Relaxed surfaces of TiN24Ta5Re10 (P-1)

Miller indices refer to the conventional cell with roughly a = 10.0 Å, b = 4.9 Å, c = 20.7 Å, alpha = 90.0°, beta = 90.0°, gamma = 120.3°. A slab's termination, or an adsorbate's site, needn't be the most stable one. Unless it was free, the lattice is the bulk crystal's, which may come from another functional.

A (001) slab with N24Re12Ta2 beyond the crystal's formula (N72Re32Ta12Ti2), relaxed in r2SCAN:
118
Lattice="4.9348 0 0 -0.1075 8.6117 0 0 0 43.3456" pbc="T T F"
N 2.87 0.728 7.543
N 0.375 2.157 7.543
N 2.833 3.588 7.544
N 0.348 5.034 7.543
N 2.788 6.463 7.544
N 0.312 7.894 7.544
Re 4.526 0.697 8.738
Re 2.005 2.153 8.729
Re 4.489 3.609 8.73
Re 2.004 5.003 8.739
Re 4.419 6.459 8.73
Re 1.968 7.915 8.73
N 2.874 0.732 10.017
N 0.369 2.155 10.017
N 2.847 3.564 10.019
N 0.353 5.038 10.017
N 2.783 6.461 10.017
N 0.326 7.87 10.019
Ta 3.675 2.15 11.219
Ta 1.154 6.457 11.218
N 4.483 0.77 12.683
N 2.087 2.149 12.684
N 4.452 3.535 12.685
N 1.962 5.076 12.683
N 4.501 6.454 12.684
N 1.932 7.84 12.684
Re 2.849 0.683 13.92
Re 0.424 2.153 13.92
Re 2.812 3.622 13.916
Re 0.329 4.99 13.92
Re 2.836 6.458 13.92
Re 0.291 7.928 13.916
N 4.448 3.535 15.15
N 4.486 0.764 15.153
N 2.089 2.152 15.151
N 1.965 5.07 15.153
N 4.503 6.458 15.15
N 1.927 7.841 15.15
Ta 3.681 2.14 16.644
Ta 1.16 6.447 16.644
N 2.85 0.754 17.827
N 0.363 2.188 17.827
N 2.855 3.551 17.828
N 0.329 5.06 17.827
N 2.776 6.494 17.827
N 0.334 7.857 17.829
Ta 4.529 0.692 19.134
Re 1.989 2.16 19.111
Re 4.493 3.627 19.111
Ta 2.008 4.998 19.134
Re 4.403 6.465 19.111
Re 1.971 7.933 19.111
N 2.85 0.778 20.366
N 0.341 2.199 20.366
N 2.87 3.526 20.369
N 0.329 5.083 20.366
N 2.755 6.505 20.366
N 0.349 7.832 20.369
Ti 3.674 2.153 21.673
Ti 1.153 6.459 21.673
N 4.478 0.78 22.977
N 2.072 2.107 22.979
N 4.498 3.528 22.979
N 1.957 5.086 22.977
N 4.486 6.413 22.979
N 1.977 7.834 22.979
Re 2.856 0.679 24.234
Re 0.425 2.146 24.234
Ta 2.819 3.614 24.211
Re 0.335 4.985 24.234
Re 2.838 6.452 24.234
Ta 0.298 7.919 24.211
N 4.493 0.755 25.517
N 2.051 2.118 25.518
N 4.499 3.552 25.518
N 1.972 5.061 25.517
N 4.465 6.424 25.518
N 1.978 7.858 25.518
Ta 3.667 2.165 26.701
Ta 1.146 6.472 26.702
N 2.9 0.771 28.195
N 0.325 2.153 28.195
N 2.862 3.542 28.193
N 0.379 5.077 28.196
N 2.738 6.459 28.195
N 0.341 7.847 28.193
Re 4.536 0.684 29.43
Re 1.991 2.154 29.426
Re 4.499 3.622 29.426
Re 2.015 4.99 29.43
Re 4.404 6.459 29.425
Re 1.978 7.928 29.426
N 2.896 0.772 30.661
N 0.327 2.158 30.662
N 2.865 3.536 30.663
N 0.375 5.077 30.661
N 2.74 6.463 30.662
N 0.344 7.842 30.663
Ta 3.674 2.155 32.128
Ta 1.152 6.462 32.127
N 4.502 0.741 33.326
N 2.045 2.151 33.328
N 4.474 3.574 33.329
N 1.98 5.048 33.326
N 4.458 6.457 33.329
N 1.953 7.88 33.329
Re 2.859 0.697 34.616
Re 0.409 2.152 34.616
Re 2.823 3.609 34.607
Re 0.338 5.003 34.616
Re 2.822 6.458 34.616
Re 0.301 7.915 34.607
N 4.516 0.718 35.801
N 2.04 2.149 35.802
N 4.479 3.578 35.802
N 1.994 5.023 35.801
N 4.453 6.454 35.802
N 1.958 7.884 35.802

A (001) slab with N46Re24Ta4 beyond the crystal's formula (N142Re64Ta24Ti4), relaxed in r2SCAN:
234
Lattice="4.9348 0 0 -0.215 17.2235 0 0 0 43.3456" pbc="T T F"
N 2.882 0.735 7.533
N 0.392 2.165 7.538
N 2.851 3.602 7.545
N 0.361 5.047 7.544
N 0.229 13.638 7.529
N 2.681 15.076 7.529
N 0.211 16.509 7.531
N 2.807 6.525 7.573
N 0.352 7.933 7.599
N 0.254 10.702 7.6
N 2.705 12.148 7.557
Re 4.535 0.704 8.731
Re 2.023 2.162 8.723
Re 4.513 3.626 8.726
Re 2.018 5.021 8.733
Re 1.964 7.895 8.735
Re 1.864 10.799 8.732
Re 4.361 12.215 8.736
Re 1.888 13.626 8.711
Re 4.318 15.072 8.713
Re 1.866 16.532 8.722
Re 4.441 6.467 8.762
Re 4.476 9.29 8.798
N 2.884 0.737 10.005
N 0.384 2.162 10.011
N 2.864 3.575 10.014
N 0.389 5.053 10.012
N 2.795 6.458 10.027
N 2.76 9.352 9.953
N 2.734 12.21 10.02
N 0.247 13.661 9.994
N 2.673 15.076 9.998
N 0.224 16.484 10.007
N 0.347 7.845 10.066
N 0.245 10.802 10.06
Ta 3.69 2.162 11.206
Ta 3.526 10.756 11.206
Ta 1.05 15.08 11.223
Ta 1.176 6.467 11.341
N 4.345 9.409 12.636
N 4.483 0.76 12.673
N 2.093 2.137 12.68
N 4.475 3.511 12.668
N 2.025 5.031 12.686
N 4.563 6.444 12.695
N 1.953 7.825 12.708
N 1.944 10.761 12.688
N 4.314 12.158 12.683
N 1.843 13.684 12.676
N 4.392 15.063 12.672
N 1.826 16.452 12.676
Re 2.854 0.685 13.915
Re 0.419 2.135 13.917
Re 2.849 3.592 13.919
Re 0.39 4.926 13.926
Re 2.911 6.408 13.928
Re 0.252 8.031 13.924
Re 2.738 9.306 13.926
Re 0.262 10.779 13.921
Re 2.685 12.223 13.916
Re 0.206 13.597 13.914
Re 2.731 15.067 13.912
Re 0.181 16.539 13.907
N 2.091 2.134 15.15
N 4.574 6.447 15.141
N 1.941 7.815 15.133
N 1.845 13.684 15.145
N 4.395 15.069 15.143
N 1.819 16.448 15.14
N 4.486 0.749 15.15
N 4.473 3.506 15.169
N 2.022 5.032 15.164
N 4.357 9.399 15.203
N 1.949 10.769 15.152
N 4.315 12.165 15.154
Ta 1.169 6.458 16.59
Ta 3.555 10.751 16.649
Ta 3.686 2.141 16.659
Ta 1.052 15.057 16.651
N 2.85 0.749 17.834
N 0.367 2.184 17.83
N 2.857 3.55 17.823
N 0.336 5.066 17.822
N 2.782 6.496 17.826
N 0.346 7.848 17.822
N 2.737 9.366 17.827
N 0.245 10.805 17.827
N 2.737 12.173 17.84
N 0.218 13.673 17.829
N 2.666 15.106 17.83
N 0.226 16.469 17.83
Ta 4.529 0.694 19.142
Re 1.991 2.16 19.114
Re 4.496 3.63 19.108
Ta 2.01 5.003 19.123
Re 4.408 6.463 19.103
Re 1.975 7.927 19.107
Ta 4.424 9.3 19.129
Re 1.877 10.774 19.114
Re 4.378 12.24 19.115
Ta 1.896 13.613 19.142
Re 4.293 15.078 19.114
Re 1.863 16.545 19.115
N 2.85 0.779 20.371
N 0.341 2.203 20.368
N 2.872 3.529 20.366
N 0.332 5.082 20.361
N 2.759 6.503 20.363
N 0.353 7.829 20.362
N 2.745 9.388 20.364
N 0.23 10.809 20.365
N 2.758 12.138 20.376
N 0.216 13.698 20.37
N 2.647 15.12 20.37
N 0.24 16.444 20.372
Ti 3.67 2.161 21.681
Ti 1.157 6.45 21.664
Ti 3.566 10.757 21.663
Ti 1.046 15.078 21.683
N 4.475 0.783 22.984
N 2.068 2.109 22.983
N 4.495 3.529 22.984
N 1.955 5.083 22.98
N 4.486 6.409 22.977
N 1.978 7.832 22.975
N 4.372 9.391 22.974
N 1.966 10.715 22.976
N 4.396 12.138 22.976
N 1.854 13.697 22.97
N 4.382 15.027 22.98
N 1.868 16.447 22.982
Re 2.852 0.684 24.238
Re 0.419 2.149 24.242
Ta 2.818 3.609 24.222
Re 0.331 4.982 24.237
Re 2.836 6.452 24.232
Ta 0.298 7.918 24.204
Re 2.75 9.29 24.231
Re 0.32 10.757 24.231
Ta 2.717 12.223 24.204
Re 0.234 13.595 24.231
Re 2.735 15.061 24.232
Ta 0.188 16.535 24.217
N 4.482 0.764 25.523
N 2.045 2.116 25.519
N 4.492 3.546 25.523
N 1.971 5.062 25.522
N 4.46 6.428 25.516
N 1.977 7.863 25.512
N 4.387 9.366 25.515
N 1.946 10.729 25.516
N 4.395 12.162 25.516
N 1.875 13.663 25.505
N 4.368 15.03 25.518
N 1.876 16.469 25.518
Ta 1.141 6.471 26.687
Ta 3.56 10.778 26.695
Ta 1.057 15.084 26.697
Ta 3.659 2.153 26.756
N 0.255 16.436 28.142
N 2.887 0.797 28.213
N 0.253 2.164 28.205
N 2.805 3.58 28.181
N 0.354 5.106 28.176
N 2.736 6.478 28.196
N 0.341 7.863 28.195
N 2.793 9.388 28.206
N 0.217 10.766 28.203
N 2.767 12.152 28.2
N 0.298 13.67 28.192
N 2.663 15.066 28.193
Re 4.575 0.581 29.422
Re 1.917 2.204 29.418
Re 4.437 3.686 29.419
Re 1.978 5.019 29.426
Re 4.408 6.476 29.429
Re 1.974 7.927 29.431
Re 4.432 9.296 29.438
Re 1.881 10.768 29.434
Re 4.406 12.238 29.432
Re 1.927 13.612 29.429
Re 4.35 15.057 29.424
Re 1.874 16.53 29.42
N 2.875 0.787 30.638
N 0.264 2.168 30.651
N 2.802 3.581 30.66
N 0.352 5.1 30.678
N 2.735 6.474 30.666
N 0.344 7.852 30.673
N 2.786 9.384 30.67
N 0.22 10.772 30.674
N 2.769 12.152 30.67
N 0.299 13.677 30.663
N 2.668 15.075 30.657
N 0.267 16.426 30.709
Ta 3.651 2.145 32.005
Ta 1.137 6.45 32.139
Ta 3.562 10.756 32.123
Ta 1.086 15.079 32.139
N 4.48 0.767 33.28
N 2.032 2.154 33.319
N 4.438 3.559 33.334
N 1.963 5.037 33.331
N 4.443 6.45 33.335
N 1.943 7.875 33.34
N 4.388 9.351 33.338
N 1.939 10.759 33.348
N 1.879 13.625 33.326
N 4.368 15.033 33.286
N 4.365 12.174 33.351
N 1.853 16.483 33.393
Re 0.136 16.545 34.548
Re 2.863 0.717 34.611
Re 0.386 2.145 34.583
Re 2.809 3.591 34.612
Re 0.314 4.986 34.62
Re 2.805 6.45 34.623
Re 0.292 7.908 34.614
Re 2.746 9.303 34.623
Re 0.294 10.763 34.632
Re 2.725 12.209 34.634
Re 0.251 13.62 34.609
Re 2.748 15.036 34.613
N 4.475 0.678 35.746
N 4.359 15.133 35.746
N 2.02 2.086 35.772
N 4.466 3.565 35.802
N 1.976 5.01 35.8
N 4.436 6.447 35.807
N 1.945 7.877 35.813
N 4.401 9.326 35.814
N 1.931 10.759 35.817
N 4.383 12.197 35.816
N 1.907 13.687 35.788

A (001) slab with N22Re12Ta2 beyond the crystal's formula (N70Re32Ta12Ti2), relaxed in r2SCAN:
116
Lattice="4.9348 0 0 -0.1075 8.6117 0 0 0 43.3456" pbc="T T F"
N 0.353 5.038 7.529
N 0.382 2.1 7.592
N 2.834 3.548 7.558
N 2.809 6.52 7.557
N 0.357 7.933 7.582
Re 1.992 2.192 8.724
Re 4.495 3.616 8.733
Re 2.012 5.026 8.712
Re 4.445 6.465 8.742
Re 1.97 7.898 8.732
Re 4.593 0.682 8.786
N 2.88 0.741 9.944
N 2.863 3.601 10.017
N 0.388 5.057 9.99
N 2.795 6.455 10.011
N 0.372 2.19 10.051
N 0.346 7.843 10.051
Ta 3.656 2.149 11.197
Ta 1.176 6.469 11.325
N 4.462 0.781 12.64
N 2.069 2.136 12.684
N 4.447 3.522 12.673
N 2.002 5.033 12.68
N 4.547 6.441 12.68
N 1.949 7.826 12.694
Re 2.853 0.687 13.92
Re 0.385 2.147 13.918
Re 2.826 3.591 13.92
Re 0.365 4.935 13.92
Re 2.896 6.413 13.92
Re 0.259 7.999 13.918
N 4.556 6.444 15.14
N 1.937 7.814 15.13
N 4.472 0.769 15.188
N 2.07 2.137 15.151
N 4.45 3.525 15.167
N 1.998 5.04 15.158
Ta 1.165 6.453 16.61
Ta 3.674 2.138 16.658
N 2.847 0.75 17.832
N 0.36 2.188 17.829
N 2.85 3.556 17.833
N 0.331 5.064 17.825
N 2.779 6.495 17.828
N 0.342 7.85 17.825
Ta 4.531 0.689 19.136
Re 1.988 2.161 19.115
Re 4.491 3.629 19.112
Ta 2.006 5.002 19.132
Re 4.405 6.463 19.108
Re 1.974 7.928 19.111
N 2.852 0.777 20.369
N 0.34 2.199 20.367
N 2.869 3.528 20.371
N 0.328 5.083 20.365
N 2.758 6.505 20.366
N 0.351 7.829 20.366
Ti 3.672 2.154 21.672
Ti 1.156 6.458 21.674
N 4.476 0.782 22.979
N 2.069 2.107 22.979
N 4.499 3.528 22.98
N 1.959 5.084 22.974
N 4.488 6.412 22.978
N 1.976 7.834 22.977
Re 2.853 0.683 24.234
Re 0.422 2.148 24.238
Ta 2.821 3.61 24.214
Re 0.336 4.983 24.234
Re 2.839 6.451 24.231
Ta 0.296 7.922 24.21
N 4.486 0.761 25.52
N 2.048 2.117 25.517
N 4.496 3.548 25.52
N 1.978 5.056 25.513
N 4.467 6.424 25.516
N 1.98 7.862 25.513
Ta 3.663 2.159 26.735
Ta 1.153 6.474 26.687
N 2.89 0.798 28.215
N 0.271 2.167 28.205
N 2.829 3.572 28.188
N 0.378 5.087 28.179
N 2.757 6.474 28.194
N 0.356 7.842 28.157
Re 4.568 0.613 29.427
Re 1.931 2.199 29.425
Re 4.462 3.676 29.425
Re 2.001 5.021 29.426
Re 4.442 6.465 29.427
Re 1.975 7.925 29.425
N 2.878 0.785 30.652
N 0.281 2.17 30.666
N 2.826 3.578 30.666
N 0.381 5.09 30.673
N 2.758 6.476 30.662
N 0.365 7.831 30.705
Ta 3.652 2.143 32.02
Ta 1.172 6.462 32.148
N 4.481 0.768 33.295
N 2.032 2.157 33.335
N 1.964 5.011 33.329
N 4.456 6.422 33.295
N 4.44 3.555 33.355
N 1.947 7.87 33.402
Re 2.858 0.714 34.614
Re 0.382 2.147 34.603
Re 2.815 3.586 34.634
Re 0.332 4.996 34.613
Re 2.835 6.42 34.622
Re 0.234 7.93 34.559
N 4.471 0.679 35.764
N 2.019 2.092 35.789
N 4.474 3.573 35.817
N 1.993 5.063 35.787
N 4.445 6.512 35.753

A (001) slab with N22Re10TaTi beyond the crystal's formula (N190Re80Ta36Ti8), relaxed in r2SCAN:
314
Lattice="4.9348 0 0 -0.215 17.2235 0 0 0 53.706" pbc="T T F"
N 1.988 5.003 7.549
N 4.46 6.434 7.548
N 1.963 7.867 7.546
N 4.411 9.325 7.549
N 1.937 10.758 7.544
N 4.371 12.188 7.546
N 4.478 0.673 7.601
N 2.022 2.083 7.577
N 4.472 3.551 7.556
N 1.881 13.676 7.578
N 4.332 15.091 7.598
Re 2.843 0.707 8.731
Re 2.821 3.583 8.731
Re 0.338 4.981 8.723
Re 2.822 6.439 8.72
Re 0.308 7.898 8.709
Re 2.757 9.3 8.72
Re 0.3 10.761 8.722
Re 2.725 12.201 8.725
Re 2.705 15.031 8.735
Re 0.133 16.509 8.746
Re 0.392 2.126 8.769
Re 0.234 13.614 8.763
N 1.81 16.464 9.941
N 4.473 0.729 10.044
N 2.062 2.14 10.02
N 4.447 3.536 10.005
N 1.972 5.041 10
N 4.492 6.446 9.99
N 1.938 7.841 9.989
N 4.391 9.356 9.997
N 1.97 10.753 9.992
N 4.35 12.151 9.996
N 1.862 13.647 10.029
N 4.364 15.058 10.042
Ta 3.684 2.128 11.42
Ta 1.163 6.433 11.388
Ta 3.58 10.734 11.396
Ta 1.066 15.064 11.378
N 2.847 0.758 12.668
N 0.357 2.189 12.664
N 2.859 3.536 12.667
N 0.327 5.064 12.657
N 2.769 6.494 12.653
N 0.344 7.838 12.655
N 2.743 9.368 12.653
N 0.251 10.801 12.651
N 2.758 12.147 12.653
N 0.225 13.688 12.656
N 2.665 15.116 12.656
N 0.241 16.456 12.666
Re 1.987 2.156 13.946
Re 4.493 3.625 13.941
Ta 2.007 4.997 13.944
Re 4.403 6.461 13.934
Re 1.975 7.928 13.933
Ta 4.425 9.3 13.94
Re 1.883 10.768 13.932
Re 4.39 12.237 13.93
Ta 1.904 13.609 13.936
Re 4.298 15.074 13.936
Re 1.868 16.541 13.943
Ta 4.532 0.688 13.953
N 2.853 0.773 15.2
N 0.342 2.196 15.198
N 2.868 3.529 15.2
N 0.33 5.08 15.191
N 2.758 6.501 15.189
N 0.35 7.831 15.191
N 2.747 9.385 15.187
N 0.237 10.807 15.185
N 2.764 12.137 15.188
N 0.227 13.688 15.187
N 2.652 15.108 15.19
N 0.243 16.44 15.199
Ti 3.674 2.148 16.45
Ti 1.158 6.453 16.446
Ti 3.569 10.76 16.44
Ti 1.052 15.057 16.444
N 4.477 0.781 17.808
N 2.071 2.099 17.808
N 4.506 3.522 17.809
N 1.96 5.083 17.801
N 4.49 6.404 17.804
N 1.982 7.829 17.802
N 4.37 9.393 17.804
N 1.965 10.71 17.804
N 4.399 12.134 17.805
N 1.853 13.694 17.801
N 4.384 15.015 17.804
N 1.876 16.439 17.804
Ta 2.825 3.605 19.032
Ta 0.3 7.917 19.024
Ta 2.718 12.215 19.029
Ta 0.193 16.528 19.025
Re 2.856 0.678 19.059
Re 0.426 2.144 19.064
Re 0.339 4.978 19.057
Re 2.843 6.447 19.053
Re 2.748 9.291 19.056
Re 0.319 10.756 19.06
Re 0.232 13.589 19.056
Re 2.736 15.058 19.054
N 4.491 0.752 20.349
N 2.049 2.114 20.346
N 4.499 3.546 20.349
N 1.984 5.048 20.338
N 4.469 6.421 20.34
N 1.984 7.861 20.337
N 4.384 9.364 20.347
N 1.942 10.725 20.343
N 4.392 12.157 20.346
N 1.877 13.657 20.338
N 4.362 15.031 20.341
N 1.877 16.472 20.338
Ta 3.667 2.15 21.536
Ta 1.158 6.471 21.487
Ta 3.559 10.762 21.534
Ta 1.051 15.08 21.487
N 0.259 2.169 23.046
N 2.827 3.574 23.021
N 0.381 5.09 23.013
N 2.761 6.474 23.029
N 0.363 7.833 22.983
N 0.152 10.78 23.045
N 2.72 12.186 23.02
N 0.274 13.701 23.013
N 2.654 15.086 23.029
N 0.256 16.444 22.983
N 2.893 0.805 23.057
N 2.785 9.417 23.056
Re 4.582 0.592 24.254
Re 1.923 2.205 24.26
Re 4.459 3.687 24.258
Re 2.003 5.021 24.259
Re 4.448 6.464 24.265
Re 1.977 7.924 24.259
Re 4.474 9.204 24.254
Re 1.816 10.817 24.259
Re 4.352 12.298 24.258
Re 1.896 13.632 24.258
Re 4.341 15.075 24.265
Re 1.87 16.535 24.26
N 2.879 0.777 25.491
N 0.287 2.168 25.51
N 2.816 3.596 25.504
N 0.381 5.085 25.522
N 2.769 6.474 25.5
N 2.771 9.39 25.491
N 0.179 10.78 25.51
N 2.709 12.208 25.503
N 0.274 13.696 25.522
N 2.662 15.085 25.5
N 0.365 7.836 25.557
N 0.257 16.448 25.558
Ta 3.644 2.153 26.769
Ta 3.537 10.765 26.77
Ta 1.176 6.48 26.937
Ta 1.069 15.091 26.936
N 4.456 0.797 28.149
N 4.348 9.409 28.148
N 2.051 2.159 28.206
N 4.439 3.548 28.184
N 2.004 5.037 28.202
N 4.534 6.465 28.196
N 1.942 7.856 28.215
N 1.944 10.771 28.206
N 4.331 12.16 28.184
N 1.897 13.649 28.203
N 4.426 15.077 28.196
N 1.834 16.467 28.215
Re 2.843 0.709 29.446
Re 0.372 2.169 29.441
Re 2.817 3.612 29.447
Re 0.361 4.946 29.448
Re 2.897 6.427 29.446
Re 2.736 9.321 29.446
Re 0.264 10.781 29.441
Re 2.71 12.225 29.448
Re 0.253 13.559 29.448
Re 2.79 15.039 29.447
Re 0.239 8.041 29.452
Re 0.132 16.652 29.452
N 1.928 7.828 30.649
N 1.82 16.44 30.649
N 4.458 0.8 30.723
N 2.059 2.159 30.677
N 4.439 3.543 30.693
N 1.993 5.059 30.685
N 4.561 6.464 30.66
N 4.35 9.413 30.723
N 1.951 10.771 30.676
N 4.332 12.155 30.693
N 1.886 13.671 30.686
N 4.454 15.076 30.661
Ta 3.663 2.162 32.219
Ta 1.154 6.482 32.17
Ta 3.554 10.776 32.219
Ta 1.046 15.094 32.172
N 2.836 0.771 33.369
N 0.352 2.211 33.366
N 2.836 3.585 33.368
N 0.322 5.087 33.357
N 2.772 6.519 33.36
N 0.329 7.881 33.357
N 2.728 9.385 33.368
N 0.244 10.825 33.365
N 2.728 12.199 33.368
N 0.213 13.7 33.36
N 2.664 15.131 33.363
N 0.222 16.492 33.359
Re 4.481 3.655 34.649
Re 4.395 6.489 34.642
Re 1.965 7.955 34.646
Re 4.373 12.267 34.65
Re 4.287 15.1 34.646
Re 1.857 16.566 34.65
Ta 4.521 0.716 34.682
Re 1.978 2.186 34.653
Ta 1.996 5.028 34.673
Ta 4.413 9.329 34.681
Re 1.869 10.798 34.652
Ta 1.887 13.641 34.677
N 2.838 0.804 35.904
N 0.33 2.229 35.902
N 2.861 3.55 35.905
N 0.314 5.11 35.897
N 2.749 6.534 35.898
N 0.343 7.852 35.898
N 2.73 9.417 35.902
N 0.222 10.842 35.902
N 2.752 12.163 35.905
N 0.206 13.723 35.901
N 2.64 15.146 35.902
N 0.235 16.463 35.902
Ti 3.662 2.18 37.26
Ti 1.146 6.485 37.256
Ti 3.553 10.799 37.262
Ti 1.036 15.097 37.266
N 4.471 0.802 38.515
N 2.062 2.132 38.517
N 4.49 3.553 38.515
N 1.952 5.104 38.506
N 4.479 6.437 38.508
N 1.968 7.86 38.506
N 4.363 9.416 38.507
N 1.953 10.748 38.516
N 4.379 12.169 38.519
N 1.841 13.719 38.518
N 4.369 15.05 38.521
N 1.859 16.471 38.519
Re 2.846 0.704 39.773
Re 0.417 2.172 39.772
Ta 2.813 3.636 39.762
Re 0.327 5.008 39.765
Re 2.833 6.476 39.76
Ta 0.289 7.945 39.753
Re 2.738 9.316 39.763
Re 0.307 10.783 39.77
Ta 2.702 12.248 39.77
Re 0.215 13.619 39.776
Re 2.722 15.089 39.774
Ta 0.18 16.556 39.766
N 4.493 3.569 41.049
N 1.962 5.097 41.039
N 4.463 6.444 41.042
N 1.973 7.875 41.038
N 4.365 9.4 41.04
N 4.38 12.168 41.05
N 4.476 0.795 41.051
N 2.051 2.139 41.052
N 1.941 10.74 41.05
N 1.847 13.71 41.053
N 4.354 15.055 41.055
N 1.863 16.489 41.053
Ta 3.657 2.2 42.318
Ta 1.137 6.505 42.286
Ta 3.54 10.792 42.328
Ta 1.026 15.123 42.31
N 2.882 0.792 43.717
N 0.328 2.187 43.716
N 2.848 3.592 43.705
N 0.374 5.097 43.701
N 2.758 6.493 43.686
N 0.347 7.904 43.662
N 0.241 10.799 43.664
N 2.744 12.209 43.677
N 0.256 13.705 43.71
N 2.635 15.104 43.714
N 0.214 16.5 43.709
N 2.795 9.393 43.765
Re 4.429 6.507 44.937
Re 4.371 12.242 44.943
Re 4.512 0.735 44.997
Re 1.999 2.194 44.986
Re 4.482 3.652 44.983
Re 1.999 5.05 44.975
Re 1.978 7.926 44.975
Re 4.472 9.347 44.96
Re 1.901 10.825 44.971
Re 1.88 13.655 44.981
Re 4.306 15.096 44.984
Re 1.849 16.557 44.986
N 2.798 6.549 46.129
N 0.342 7.96 46.105
N 0.274 10.765 46.108
N 2.724 12.18 46.128
N 2.858 0.766 46.16
N 0.361 2.199 46.158
N 2.832 3.63 46.157
N 0.348 5.082 46.15
N 0.234 13.668 46.16
N 2.669 15.099 46.162
N 0.194 16.532 46.157

A (001) slab with N22Re10Ta3Ti beyond the crystal's formula (N94Re40Ta18Ti4), relaxed in r2SCAN:
156
Lattice="4.9348 0 0 -0.1075 8.6117 0 0 0 53.706" pbc="T T F"
N 4.478 3.552 7.543
N 4.483 0.662 7.591
N 2.027 2.082 7.565
N 1.987 5.041 7.571
N 4.441 6.465 7.591
Re 2.849 0.697 8.719
Re 2.83 3.57 8.723
Re 2.817 6.404 8.725
Re 0.244 7.887 8.741
Re 0.393 2.126 8.757
Re 0.34 4.981 8.755
N 1.923 7.84 9.932
N 4.476 0.729 10.034
N 2.067 2.129 10.008
N 4.447 3.527 9.997
N 1.967 5.021 10.023
N 4.474 6.429 10.035
Ta 3.684 2.119 11.423
Ta 1.173 6.445 11.373
N 2.848 0.752 12.663
N 0.359 2.186 12.657
N 2.861 3.535 12.659
N 0.333 5.072 12.657
N 2.772 6.499 12.653
N 0.35 7.839 12.66
Ta 4.534 0.685 13.949
Re 1.989 2.155 13.941
Re 4.496 3.625 13.935
Ta 2.01 4.997 13.939
Re 4.406 6.46 13.934
Re 1.976 7.926 13.939
N 2.855 0.772 15.195
N 0.343 2.195 15.192
N 2.871 3.527 15.194
N 0.333 5.077 15.189
N 2.761 6.497 15.19
N 0.351 7.827 15.195
Ti 3.675 2.148 16.448
Ti 1.161 6.448 16.447
N 4.478 0.78 17.806
N 2.073 2.098 17.806
N 4.507 3.521 17.807
N 1.961 5.081 17.801
N 4.492 6.402 17.804
N 1.984 7.827 17.803
Ta 2.826 3.603 19.031
Ta 0.301 7.916 19.024
Re 2.857 0.677 19.058
Re 0.427 2.143 19.062
Re 0.34 4.977 19.057
Re 2.844 6.446 19.053
N 4.492 0.751 20.348
N 2.05 2.112 20.344
N 4.5 3.544 20.348
N 1.985 5.046 20.338
N 4.47 6.419 20.34
N 1.985 7.86 20.337
Ta 3.667 2.15 21.536
Ta 1.159 6.469 21.488
N 0.259 2.168 23.045
N 2.827 3.573 23.02
N 0.381 5.089 23.012
N 2.762 6.474 23.029
N 0.363 7.832 22.982
N 2.893 0.804 23.057
Re 4.581 0.591 24.254
Re 1.923 2.205 24.26
Re 4.46 3.687 24.258
Re 2.003 5.02 24.258
Re 4.449 6.463 24.265
Re 1.977 7.923 24.259
N 2.879 0.777 25.491
N 0.286 2.168 25.51
N 2.816 3.596 25.504
N 0.382 5.084 25.522
N 2.77 6.473 25.5
N 0.365 7.835 25.558
Ta 3.644 2.153 26.769
Ta 1.177 6.48 26.937
N 4.455 0.797 28.148
N 2.051 2.16 28.206
N 4.438 3.548 28.184
N 2.004 5.037 28.202
N 4.534 6.465 28.196
N 1.942 7.856 28.215
Re 2.843 0.71 29.446
Re 0.371 2.17 29.441
Re 2.817 3.613 29.448
Re 0.36 4.946 29.448
Re 2.898 6.428 29.446
Re 0.239 8.042 29.452
N 1.928 7.829 30.649
N 4.457 0.801 30.724
N 2.059 2.159 30.677
N 4.439 3.544 30.694
N 1.993 5.06 30.686
N 4.561 6.465 30.661
Ta 3.661 2.164 32.218
Ta 1.153 6.483 32.17
N 2.835 0.773 33.369
N 0.35 2.213 33.366
N 2.836 3.587 33.368
N 0.321 5.089 33.358
N 2.771 6.521 33.362
N 0.329 7.882 33.358
Re 4.48 3.656 34.649
Re 4.394 6.49 34.644
Re 1.964 7.956 34.648
Ta 4.519 0.717 34.682
Re 1.976 2.187 34.653
Ta 1.995 5.03 34.675
N 2.837 0.806 35.903
N 0.329 2.231 35.902
N 2.859 3.552 35.905
N 0.313 5.112 35.899
N 2.748 6.535 35.9
N 0.342 7.853 35.9
Ti 3.66 2.185 37.259
Ti 1.145 6.485 37.258
N 4.469 0.806 38.511
N 2.06 2.136 38.516
N 4.487 3.556 38.516
N 1.949 5.106 38.512
N 4.477 6.438 38.514
N 1.966 7.861 38.511
Re 2.844 0.707 39.767
Re 0.414 2.173 39.772
Ta 2.811 3.636 39.767
Re 0.324 5.008 39.771
Re 2.831 6.478 39.765
Ta 0.287 7.948 39.757
N 4.471 0.794 41.046
N 4.488 3.561 41.049
N 1.96 5.098 41.047
N 4.461 6.447 41.048
N 1.972 7.881 41.043
N 2.049 2.133 41.053
Ta 3.647 2.188 42.333
Ta 1.137 6.514 42.283
N 0.346 2.204 43.671
N 2.854 3.612 43.683
N 0.373 5.106 43.709
N 2.753 6.504 43.698
N 0.345 7.904 43.672
N 2.898 0.793 43.774
Re 4.427 6.507 44.949
Re 4.576 0.746 44.965
Re 2.003 2.229 44.981
Re 4.481 3.652 44.951
Re 1.99 5.063 44.983
Re 1.971 7.936 44.987
N 0.379 2.168 46.115
N 2.833 3.592 46.135
N 2.793 6.551 46.141
N 0.337 7.971 46.115
N 0.342 5.081 46.163
